Relaxed surfaces of Ag3Al2V3O12 (Ia-3d)

Miller indices refer to the conventional cell with roughly a = 12.2 Å. A slab's termination, or an adsorbate's site, needn't be the most stable one. Unless it was free, the lattice is the bulk crystal's, which may come from another functional.

A (100) slab with Ag2Al4V8O26 beyond the crystal's formula (Ag44Al32O194V50), relaxed in r2SCAN:
320
Lattice="17.3323 0 0 0 17.3323 0 0 0 28.858" pbc="T T F"
O 6.668 6.42 6.904
O 15.179 6.736 7.006
O 6.493 14.89 6.97
O 7.825 8.582 8.271
O 4.307 13.831 8.347
O 16.878 0.602 8.416
O 4.66 3.466 8.409
V 6.863 6.996 8.357
O 0.044 7.711 8.405
O 13.375 12.637 8.396
V 5.953 14.674 8.432
O 9.253 17.044 8.365
O 12.447 4.628 8.542
V 15.728 6.892 8.471
Ag 11.598 13.685 8.737
Ag 8.084 1.42 8.804
Ag 1.277 16.873 8.896
Ag 3.066 4.746 8.972
O 5.307 7.405 9.093
O 16.035 5.289 9.194
O 15.953 12.369 9.215
O 9.634 14.455 9.223
O 5.585 16.214 9.195
O 14.32 0.593 9.266
O 7.248 3.352 9.325
Ag 14.163 3.461 9.343
O 7.826 5.921 9.349
O 12.155 7.247 9.377
O 14.67 7.947 9.432
O 7.081 13.666 9.393
O 5.823 9.897 9.48
O 8.207 11.28 9.495
O 3.055 15.883 9.519
O 1.234 5.657 9.643
V 7.527 9.714 9.585
O 1.525 13.54 9.601
V 9.814 16.179 9.633
V 15.976 0.965 9.734
V 5.543 3.09 9.742
O 2.727 7.992 9.729
V 14.255 12.127 9.679
V 3.165 14.167 9.653
V 11.945 5.548 9.79
V 1.131 7.368 9.755
Ag 9.85 7.722 9.828
Al 8.75 13.021 9.938
O 11.54 16.534 9.869
Al 4.417 8.749 9.954
Al 13.06 8.699 10.04
O 13.915 10.422 9.982
O 5.3 1.406 10.134
O 16.198 2.706 10.083
Al 17.275 4.29 10.104
Al 8.588 4.401 10.054
O 10.232 5.258 10.106
Ag 16.189 9.687 10.056
Ag 5.517 12.047 10.057
Al 0.136 12.56 10.062
Al 4.312 17.206 10.079
Al 12.836 0.343 10.168
O 2.772 0.904 10.311
O 12.081 1.918 10.336
O 1.434 3.238 10.266
O 11.454 9.633 10.286
O 0.862 10.97 10.304
O 10.39 12.164 10.329
O 9.544 2.822 10.393
O 3.484 10.311 10.382
O 5.047 4.154 11.044
O 7.989 8.833 10.99
O 4.079 13.707 11.04
O 8.824 16.584 10.994
O 16.446 17.218 11.047
O 0.176 7.838 11.116
O 13.856 13.161 11.05
O 12.955 5.124 11.173
Ag 6.207 6.357 11.173
Ag 15.114 15.186 11.178
Ag 6.67 15.339 11.214
V 2.098 2.083 11.327
Ag 15.075 6.362 11.334
V 10.912 10.89 11.314
V 10.795 2.317 11.399
V 2.188 10.676 11.394
O 7.874 4.449 11.727
O 5.037 8.563 11.659
O 16.796 12.953 11.67
O 8.623 13.633 11.654
O 13.579 17.312 11.749
O 17.175 4.941 11.785
O 13.109 8.066 11.76
O 4.404 16.535 11.753
O 10.343 0.915 12.323
O 0.79 1.53 12.323
O 7.793 1.641 12.306
O 2.664 5.162 12.341
O 10.318 7.835 12.344
O 9.598 10.375 12.342
O 5.163 11.379 12.344
O 12.226 11.411 12.332
O 2.593 12.064 12.347
O 1.609 16.398 12.333
O 3.36 2.648 12.374
O 13.836 2.707 12.439
O 16.525 10.222 12.43
O 11.388 13.91 12.364
O 11.293 3.576 12.483
O 1.743 9.379 12.459
Al 8.703 0.019 12.742
Al 4.308 4.243 12.787
Ag 3.272 7.442 12.843
Al 8.686 8.748 12.803
Al 4.249 12.989 12.838
Al 13.044 13.046 12.792
Al 17.278 17.259 12.799
Ag 5.432 1.058 12.886
V 7.553 3.226 12.916
Al 12.962 4.384 12.905
Ag 9.73 5.512 12.885
Al 0.059 8.568 12.933
V 5.41 9.75 12.891
Ag 1.051 14.126 12.922
V 9.773 14.075 12.906
V 14.043 1.109 13.011
Ag 16.204 3.156 13.001
V 1.076 5.346 12.969
V 11.924 7.653 12.972
Ag 14.13 9.809 13.007
V 16.314 11.858 12.965
Ag 7.555 11.952 12.961
V 3.198 16.192 12.954
Ag 11.897 16.219 13.049
O 5.241 5.882 13.317
O 7.735 7.132 13.31
O 5.898 13.897 13.321
O 7.067 16.419 13.314
O 15.689 0.84 13.434
O 5.9 3.355 13.428
O 15.75 7.727 13.436
O 7.076 9.64 13.355
O 14.668 12.128 13.385
O 3.371 14.539 13.449
O 13.92 14.622 13.438
O 9.559 15.731 13.359
O 16.409 15.672 13.401
O 14.579 5.253 13.485
O 12.107 6.033 13.5
O 0.901 6.974 13.506
O 8.657 3.588 14.173
O 4.332 9.37 14.163
O 9.415 13.038 14.222
O 3.569 17.254 14.242
O 12.993 0.758 14.313
O 0.771 4.282 14.264
V 6.501 6.504 14.343
O 12.243 8.73 14.268
O 0.035 12.213 14.263
Ag 2.167 2.062 14.429
Ag 10.833 2.114 14.429
Ag 2.167 10.821 14.429
Ag 10.833 10.916 14.429
V 6.492 15.154 14.36
O 8.672 0.758 14.545
V 15.164 6.504 14.515
V 15.173 15.154 14.498
O 3.562 4.282 14.594
O 9.422 8.73 14.59
O 4.298 12.213 14.595
O 12.25 13.038 14.636
O 0.764 17.254 14.616
O 13.008 3.588 14.685
O 0.001 9.37 14.695
O 5.976 0.84 15.424
O 15.766 3.355 15.43
O 7.086 5.253 15.373
O 9.558 6.033 15.358
O 3.432 6.974 15.352
O 5.915 7.727 15.422
O 0.962 14.539 15.409
O 7.746 14.622 15.42
O 16.424 5.882 15.541
O 13.93 7.132 15.548
O 14.59 9.64 15.503
O 6.997 12.128 15.473
O 15.767 13.897 15.537
O 5.257 15.672 15.457
O 12.107 15.731 15.499
O 14.598 16.419 15.544
V 7.622 1.109 15.847
Ag 9.769 16.219 15.809
Ag 5.461 3.156 15.857
V 14.112 3.226 15.942
V 3.257 5.346 15.889
V 9.741 7.653 15.886
Al 4.275 8.568 15.925
Ag 7.536 9.809 15.851
V 5.352 11.858 15.893
Ag 14.111 11.952 15.897
Ag 3.282 14.126 15.936
V 1.135 16.192 15.904
Ag 16.233 1.058 15.972
Al 8.704 4.384 15.953
Ag 11.935 5.512 15.973
Ag 1.061 7.442 16.015
V 16.256 9.75 15.967
Al 0.084 12.989 16.02
V 11.892 14.075 15.952
Al 12.962 0.019 16.116
Al 0.025 4.243 16.071
Al 12.979 8.748 16.055
Al 8.622 13.046 16.066
Al 4.387 17.259 16.059
O 7.83 2.707 16.419
O 10.372 3.576 16.375
O 2.591 9.379 16.399
O 5.141 10.222 16.428
O 11.323 0.915 16.535
O 3.543 1.53 16.535
O 0.973 2.648 16.484
O 1.67 5.162 16.517
O 11.347 7.835 16.514
O 12.068 10.375 16.516
O 9.439 11.411 16.526
O 16.503 11.379 16.514
O 1.74 12.064 16.511
O 10.278 13.91 16.494
O 2.724 16.398 16.525
O 13.873 1.641 16.552
O 13.791 4.449 17.131
O 4.49 4.941 17.073
O 8.557 8.066 17.098
O 17.261 16.535 17.105
O 8.086 17.312 17.109
O 16.629 8.563 17.199
O 4.869 12.953 17.188
O 13.042 13.633 17.204
V 2.235 2.083 17.531
V 10.871 2.317 17.459
Ag 6.59 6.362 17.524
V 2.145 10.676 17.464
V 10.753 10.89 17.544
Ag 14.995 15.339 17.644
O 8.711 5.124 17.685
Ag 15.459 6.357 17.685
O 4.157 7.838 17.742
Ag 6.551 15.186 17.68
O 16.618 4.154 17.814
O 7.81 13.161 17.807
O 0.254 13.707 17.818
O 5.219 17.218 17.811
O 13.677 8.833 17.868
O 12.841 16.584 17.864
O 1.561 0.904 18.547
O 9.585 1.918 18.522
O 12.122 2.822 18.465
O 0.849 10.311 18.476
O 11.276 12.164 18.529
O 2.899 3.238 18.592
O 10.211 9.633 18.572
O 3.471 10.97 18.554
Al 8.829 0.343 18.69
O 16.365 1.406 18.724
O 5.467 2.706 18.775
Al 4.391 4.29 18.754
Al 13.078 4.401 18.804
O 11.433 5.258 18.752
Al 8.605 8.699 18.818
Ag 5.477 9.687 18.802
Ag 16.148 12.047 18.801
Al 4.197 12.56 18.796
Al 0.021 17.206 18.779
Al 17.249 8.749 18.904
O 7.751 10.422 18.876
Al 12.916 13.021 18.92
Ag 11.816 7.722 19.029
O 10.126 16.534 18.989
V 5.69 0.965 19.124
V 16.123 3.09 19.116
V 9.72 5.548 19.068
V 3.203 7.368 19.103
O 1.606 7.992 19.129
O 3.099 5.657 19.215
V 7.41 12.127 19.179
V 1.168 14.167 19.205
V 11.851 16.179 19.225
V 14.139 9.714 19.273
O 2.808 13.54 19.257
O 1.278 15.883 19.339
O 6.996 7.947 19.426
O 15.843 9.897 19.378
O 13.458 11.28 19.363
O 14.418 3.352 19.533
Ag 7.502 3.461 19.515
O 13.84 5.921 19.509
O 9.511 7.247 19.481
O 14.584 13.666 19.465
O 7.345 0.593 19.592
O 5.713 12.369 19.643
O 12.031 14.455 19.635
O 5.631 5.289 19.664
O 16.081 16.214 19.663
O 16.359 7.405 19.765
Ag 1.267 4.746 19.886
Ag 3.056 16.873 19.962
Ag 13.581 1.42 20.054
Ag 10.068 13.685 20.121
O 9.219 4.628 20.316
O 4.787 0.602 20.442
O 17.005 3.466 20.449
V 5.938 6.892 20.387
V 15.713 14.674 20.426
V 14.803 6.996 20.501
O 4.289 7.711 20.453
O 8.29 12.637 20.462
O 0.026 13.831 20.511
O 12.413 17.044 20.493
O 13.84 8.582 20.587
O 6.486 6.736 21.852
O 15.172 14.89 21.888
O 14.998 6.42 21.954

A (100) slab with Ag2Al4V8O26 beyond the crystal's formula (Ag44Al32O194V50, net moment 2 μB), relaxed in r2SCAN:
320
Lattice="17.3323 0 0 0 17.3323 0 0 0 28.858" pbc="T T F"
O 6.675 6.439 6.89
O 15.177 6.736 7.014
O 6.562 14.942 6.977
V 6.868 6.998 8.349
O 7.83 8.586 8.277
O 4.399 13.878 8.326
O 16.881 0.61 8.43
O 4.675 3.521 8.38
O 0.051 7.709 8.403
O 13.387 12.629 8.407
V 6.007 14.699 8.434
O 9.267 17.041 8.373
O 12.448 4.626 8.545
V 15.73 6.891 8.476
Ag 11.611 13.679 8.736
Ag 8.034 1.378 8.82
Ag 1.296 16.875 8.771
Ag 3.041 4.72 8.984
O 5.314 7.412 9.084
O 16.037 5.29 9.194
O 15.955 12.38 9.249
O 9.661 14.451 9.234
O 5.665 16.238 9.233
O 14.323 0.586 9.271
O 7.244 3.34 9.327
O 7.823 5.91 9.33
Ag 14.14 3.435 9.368
O 12.164 7.245 9.378
O 14.679 7.947 9.438
O 7.119 13.651 9.386
O 3.099 15.97 9.351
O 5.825 9.904 9.5
O 8.22 11.254 9.512
V 7.525 9.708 9.596
V 3.18 14.225 9.642
V 9.823 16.175 9.642
V 15.976 0.961 9.747
V 5.53 3.109 9.722
O 1.227 5.662 9.664
O 2.726 7.976 9.713
V 14.261 12.126 9.696
O 1.487 13.637 9.716
V 11.945 5.547 9.791
V 1.131 7.364 9.751
Ag 9.854 7.719 9.828
Ag 5.363 12.047 9.886
Al 8.749 13.024 9.935
O 11.549 16.53 9.884
Al 8.586 4.39 10.044
Al 4.419 8.741 9.954
Al 13.064 8.699 10.045
O 13.922 10.415 9.999
Al 4.303 17.195 10.027
O 5.25 1.43 10.085
O 16.181 2.707 10.103
Al 17.257 4.275 10.119
O 10.228 5.26 10.1
Ag 16.2 9.704 10.052
Al 0.143 12.607 10.094
Al 12.84 0.34 10.175
O 12.088 1.918 10.342
O 1.418 3.24 10.269
O 11.457 9.627 10.29
O 0.856 11 10.322
O 10.389 12.156 10.331
O 2.748 0.908 10.356
O 9.547 2.819 10.39
O 3.465 10.281 10.386
O 5.038 4.167 11.035
O 7.981 8.819 10.997
O 4.151 13.667 11.037
O 8.827 16.576 10.999
O 0.188 7.838 11.111
O 13.851 13.16 11.064
O 16.443 17.219 11.059
O 12.95 5.122 11.178
Ag 6.222 6.352 11.17
Ag 15.115 15.189 11.182
Ag 6.642 15.297 11.22
V 2.085 2.089 11.346
Ag 15.067 6.352 11.335
V 10.909 10.884 11.316
V 10.795 2.315 11.399
V 2.18 10.676 11.398
O 7.872 4.447 11.717
O 5.039 8.545 11.657
O 16.769 12.945 11.712
O 8.633 13.627 11.66
O 4.374 16.531 11.718
O 17.163 4.949 11.793
O 13.111 8.055 11.762
O 13.583 17.312 11.759
O 10.338 0.916 12.321
O 0.776 1.534 12.348
O 7.782 1.637 12.3
O 2.657 5.171 12.34
O 10.32 7.826 12.344
O 9.593 10.366 12.343
O 5.183 11.347 12.326
O 12.221 11.408 12.336
O 1.6 16.393 12.347
O 3.36 2.657 12.387
O 13.84 2.707 12.448
O 16.519 10.223 12.442
O 2.605 12.051 12.35
O 11.385 13.91 12.363
O 11.293 3.572 12.488
O 1.732 9.382 12.468
Al 8.696 0.011 12.735
Ag 5.421 1.051 12.838
Al 4.305 4.244 12.778
Ag 3.266 7.446 12.846
Al 8.689 8.739 12.806
Al 4.272 13.006 12.772
Al 13.034 13.048 12.798
Al 17.28 17.254 12.813
V 7.549 3.224 12.907
Al 12.963 4.375 12.91
Ag 9.732 5.501 12.878
Al 0.056 8.574 12.943
V 5.418 9.74 12.881
Ag 7.557 11.946 12.948
Ag 1.065 14.114 12.934
V 9.773 14.075 12.91
V 3.199 16.187 12.94
V 14.043 1.108 13.021
Ag 16.218 3.141 13.021
V 1.071 5.354 12.97
V 11.925 7.645 12.973
Ag 14.118 9.81 13.001
V 16.301 11.853 12.993
Ag 11.89 16.224 13.045
O 5.241 5.885 13.317
O 7.738 7.123 13.312
O 5.922 13.888 13.329
O 7.064 16.418 13.313
O 15.682 0.833 13.449
O 5.898 3.358 13.42
O 15.749 7.727 13.435
O 7.075 9.623 13.361
O 14.657 12.121 13.403
O 3.387 14.537 13.441
O 13.913 14.623 13.438
O 9.557 15.729 13.365
O 16.405 15.666 13.405
O 14.581 5.251 13.487
O 12.109 6.028 13.505
O 0.898 6.982 13.51
O 8.653 3.587 14.164
O 4.338 9.374 14.151
O 9.419 13.034 14.225
O 3.581 17.249 14.225
O 12.992 0.759 14.321
O 0.772 4.298 14.265
V 6.5 6.502 14.343
O 12.24 8.723 14.267
O 0.003 12.203 14.294
Ag 2.167 2.05 14.429
Ag 10.833 2.101 14.429
Ag 2.167 10.863 14.429
Ag 10.833 10.914 14.429
V 6.499 15.152 14.36
O 8.673 0.759 14.537
V 15.165 6.502 14.515
V 15.167 15.152 14.498
O 3.561 4.298 14.593
O 9.425 8.723 14.591
O 4.33 12.203 14.564
O 12.246 13.034 14.633
O 0.752 17.249 14.633
O 13.012 3.587 14.694
O 17.327 9.374 14.707
O 3.435 6.982 15.348
O 5.983 0.833 15.409
O 15.768 3.358 15.438
O 7.084 5.251 15.371
O 9.557 6.028 15.353
O 5.917 7.727 15.423
O 0.946 14.537 15.417
O 7.752 14.623 15.42
O 16.424 5.885 15.541
O 13.927 7.123 15.546
O 14.59 9.623 15.497
O 7.008 12.121 15.455
O 15.743 13.888 15.528
O 5.26 15.666 15.453
O 12.108 15.729 15.493
O 14.601 16.418 15.545
V 7.622 1.108 15.837
Ag 5.447 3.141 15.837
Ag 9.776 16.224 15.813
Al 8.703 4.375 15.948
V 3.263 5.354 15.888
V 9.74 7.645 15.885
Al 4.277 8.574 15.915
Ag 7.547 9.81 15.857
V 5.364 11.853 15.865
Ag 14.108 11.946 15.91
Ag 3.268 14.114 15.924
V 11.892 14.075 15.948
V 1.134 16.187 15.918
Ag 16.245 1.051 16.02
V 14.117 3.224 15.951
Ag 11.934 5.501 15.98
Ag 1.067 7.446 16.012
V 16.247 9.74 15.977
Al 4.385 17.254 16.045
Al 12.969 0.011 16.123
Al 0.028 4.244 16.08
Al 12.976 8.739 16.052
Al 0.061 13.006 16.086
Al 8.631 13.048 16.06
O 7.825 2.707 16.41
O 10.372 3.572 16.37
O 2.601 9.382 16.39
O 5.147 10.223 16.416
O 11.328 0.916 16.537
O 3.557 1.534 16.51
O 0.973 2.657 16.471
O 1.676 5.171 16.518
O 11.345 7.826 16.514
O 12.072 10.366 16.514
O 16.483 11.347 16.532
O 9.444 11.408 16.522
O 1.728 12.051 16.508
O 10.28 13.91 16.495
O 2.733 16.393 16.511
O 13.883 1.637 16.558
O 13.793 4.447 17.141
O 4.502 4.949 17.065
O 8.554 8.055 17.096
O 4.896 12.945 17.146
O 17.291 16.531 17.14
O 8.083 17.312 17.099
O 16.627 8.545 17.201
O 13.032 13.627 17.198
V 2.248 2.089 17.512
V 10.871 2.315 17.459
Ag 6.598 6.352 17.523
V 2.153 10.676 17.46
V 10.757 10.884 17.542
Ag 15.023 15.297 17.638
O 8.716 5.122 17.68
Ag 15.444 6.352 17.688
O 4.145 7.838 17.747
Ag 6.55 15.189 17.676
O 16.628 4.167 17.823
O 7.814 13.16 17.794
O 0.182 13.667 17.821
O 5.223 17.219 17.799
O 13.684 8.819 17.86
O 12.838 16.576 17.859
O 1.586 0.908 18.502
O 9.578 1.918 18.516
O 12.118 2.819 18.468
O 0.868 10.281 18.472
O 3.477 11 18.536
O 11.276 12.156 18.527
O 2.915 3.24 18.589
O 10.209 9.627 18.568
Al 8.825 0.34 18.683
Al 4.409 4.275 18.739
O 16.415 1.43 18.773
O 5.484 2.707 18.755
Al 13.079 4.39 18.814
O 11.437 5.26 18.758
Al 8.601 8.699 18.813
Ag 5.465 9.704 18.806
Al 4.19 12.607 18.764
Al 0.03 17.195 18.831
Al 17.247 8.741 18.904
O 7.743 10.415 18.859
Al 12.916 13.024 18.923
Ag 11.812 7.719 19.03
Ag 16.302 12.047 18.972
O 10.117 16.53 18.974
V 5.689 0.961 19.111
V 16.136 3.109 19.136
V 9.721 5.547 19.067
V 3.202 7.364 19.107
O 1.607 7.976 19.145
O 2.846 13.637 19.142
O 3.106 5.662 19.193
V 7.405 12.126 19.162
V 1.153 14.225 19.216
V 11.842 16.175 19.216
V 14.141 9.708 19.262
O 13.445 11.254 19.346
O 6.986 7.947 19.42
O 15.841 9.904 19.358
O 14.422 3.34 19.531
Ag 7.526 3.435 19.489
O 13.842 5.91 19.528
O 9.501 7.245 19.48
O 14.546 13.651 19.472
O 1.234 15.97 19.507
O 7.343 0.586 19.587
O 5.71 12.38 19.609
O 12.004 14.451 19.624
O 16 16.238 19.625
O 5.628 5.29 19.664
O 16.351 7.412 19.774
Ag 1.292 4.72 19.874
Ag 13.631 1.378 20.038
Ag 10.054 13.679 20.122
Ag 3.037 16.875 20.087
O 9.217 4.626 20.312
O 4.784 0.61 20.428
V 5.935 6.891 20.381
V 15.658 14.699 20.424
O 16.991 3.521 20.478
V 14.798 6.998 20.509
O 4.282 7.709 20.455
O 8.278 12.629 20.451
O 17.266 13.878 20.532
O 12.399 17.041 20.485
O 13.835 8.586 20.581
O 6.489 6.736 21.844
O 15.103 14.942 21.881
O 14.991 6.439 21.968

A (100) slab with Ag7V3O12 beyond the crystal's formula (Ag28Al14O96V24, net moment 1.3 μB), relaxed in r2SCAN:
162
Lattice="12.2558 0 0 0 12.2558 0 0 0 29.8797" pbc="T T F"
O 12.206 8.945 7.424
Ag 0.359 6.987 7.921
Ag 6.307 8.73 8.72
Ag 0.37 3.28 8.782
O 11.626 11.251 8.782
O 1.038 5.291 8.921
V 11.968 9.623 8.929
O 5.784 10.827 9.013
O 4.28 0.787 9.098
O 6.723 6.588 9.052
O 11.739 1.451 9.2
O 8.398 4.311 9.557
O 10.434 8.946 9.606
O 2.727 7.435 9.772
O 9.347 11.503 9.909
V 10.893 0.285 10.034
Ag 2.705 1.754 10.025
O 1.133 9.436 9.953
V 4.821 11.742 10.003
V 7.555 5.701 10.246
Ag 4.709 6.166 10.162
V 1.762 6.057 10.319
O 9.545 1.639 10.441
Al 9.226 9.889 10.509
O 3.457 10.756 10.496
Al 9.451 3.36 10.582
Ag 10.9 6.846 10.56
Al 2.888 9.067 10.556
Ag 7.645 0.761 10.667
O 7.558 9.398 10.827
O 11.104 3.879 10.911
O 2.83 4.969 10.944
O 8.712 6.674 10.912
O 4.852 8.597 10.905
O 1.233 2.679 11.158
O 5.768 0.174 11.446
O 11.655 12.124 11.491
Ag 5.995 2.901 11.602
O 6.407 5.259 11.572
O 0.599 6.481 11.575
V 6.2 9.006 11.851
Ag 12.207 9.271 11.861
V 12.241 3.195 12.055
O 8.67 3.7 12.148
O 3.836 2.236 12.166
O 9.897 9.799 12.17
O 2.502 8.633 12.259
O 1.774 0.478 12.829
O 6.659 7.67 12.835
O 4.32 6.515 12.943
O 5.74 10.28 12.903
O 7.98 11.701 12.911
O 10.525 5.703 12.999
O 11.683 1.874 13.092
O 0.613 4.403 13.138
Ag 3.127 4.377 13.211
Ag 9.125 1.546 13.294
Al 6.09 5.946 13.347
Ag 9.147 7.688 13.289
Al 6.137 12.104 13.312
Al 0.052 0.062 13.376
V 3.145 1.359 13.406
Ag 3.068 10.666 13.352
V 9.205 4.691 13.459
Al 0.069 6.155 13.469
V 3.111 7.584 13.514
V 9.302 10.781 13.487
O 6.566 1.679 13.848
O 0.56 10.496 13.848
O 4.398 0.234 13.903
O 5.591 4.213 13.929
O 11.858 7.93 13.905
O 7.858 5.606 13.964
O 10.564 11.819 13.968
O 1.824 6.606 14.053
O 9.678 3.573 14.646
O 2.64 2.454 14.67
O 8.805 9.695 14.71
O 3.692 8.607 14.752
Ag 0.144 2.92 14.94
V 6.101 2.937 14.94
Ag 6.288 9.032 14.94
V 0.127 9.219 14.94
O 6.713 11.627 15.128
O 0.61 0.424 15.21
O 11.746 5.642 15.233
O 5.625 6.514 15.17
O 8.713 1.24 15.827
O 3.5 4.755 15.912
O 9.714 7.462 15.916
O 4.824 2.504 16.032
O 7.39 3.462 15.975
O 1.385 8.753 16.031
O 11.107 9.729 15.951
O 2.83 10.922 15.976
Al 9.164 2.995 16.411
V 4.539 6.018 16.392
V 10.629 6.114 16.421
V 7.736 12.208 16.366
Al 3.002 3.012 16.504
Al 9.374 9.23 16.533
V 1.705 12.175 16.473
Ag 4.654 12.252 16.527
Ag 1.518 6.195 16.586
Ag 7.632 6.173 16.591
Al 3.216 9.182 16.568
O 10.917 2.451 16.742
Ag 10.943 12.193 16.669
O 1.19 3.637 16.787
O 9.616 4.795 16.88
O 8.805 10.999 16.937
O 3.618 7.34 16.969
O 7.65 8.661 17.045
O 5.04 9.58 16.977
O 2.586 1.29 17.051
O 6.687 0.562 17.621
O 5.52 5.422 17.71
O 11.619 6.65 17.732
O 0.828 11.484 17.713
V 12.125 3.079 17.825
Ag 6.049 3.112 18.019
V 6.313 9.12 18.028
O 8.839 2.465 18.304
O 10.061 8.913 18.307
Ag 0.163 9.325 18.278
O 3.196 3.665 18.389
O 2.89 9.552 18.434
O 0.385 1.83 18.722
O 10.351 0.234 18.936
O 11.441 4.216 18.969
O 8.646 6.608 18.968
O 6.723 10.468 18.975
O 5.922 7.762 19.052
Ag 2.303 7.675 19.213
Al 6.253 0.176 19.324
Ag 8.474 4.419 19.319
Al 11.96 5.869 19.297
O 1.425 5.775 19.439
Al 5.431 6.094 19.371
O 4.563 11.862 19.384
V 9.263 1.302 19.561
V 9.618 7.764 19.634
Ag 9.154 10.61 19.718
V 2.779 4.427 19.846
Ag 1.31 0.359 19.855
O 5.884 1.931 19.927
V 3.577 10.498 19.877
O 3.816 5.972 19.97
O 7.884 0.337 20.108
O 6.374 4.886 20.274
O 11.009 6.922 20.323
O 1.613 3.58 20.68
O 8.732 8.597 20.827
O 2.277 11.039 20.782
O 4.493 9.536 20.867
O 10.029 2.026 20.959
V 5.697 3.352 20.951
Ag 12.039 2.694 21.098
O 4.068 3.694 21.098
Ag 6.59 9.013 21.159
Ag 8.333 2.705 21.959
O 6.375 3.113 22.456
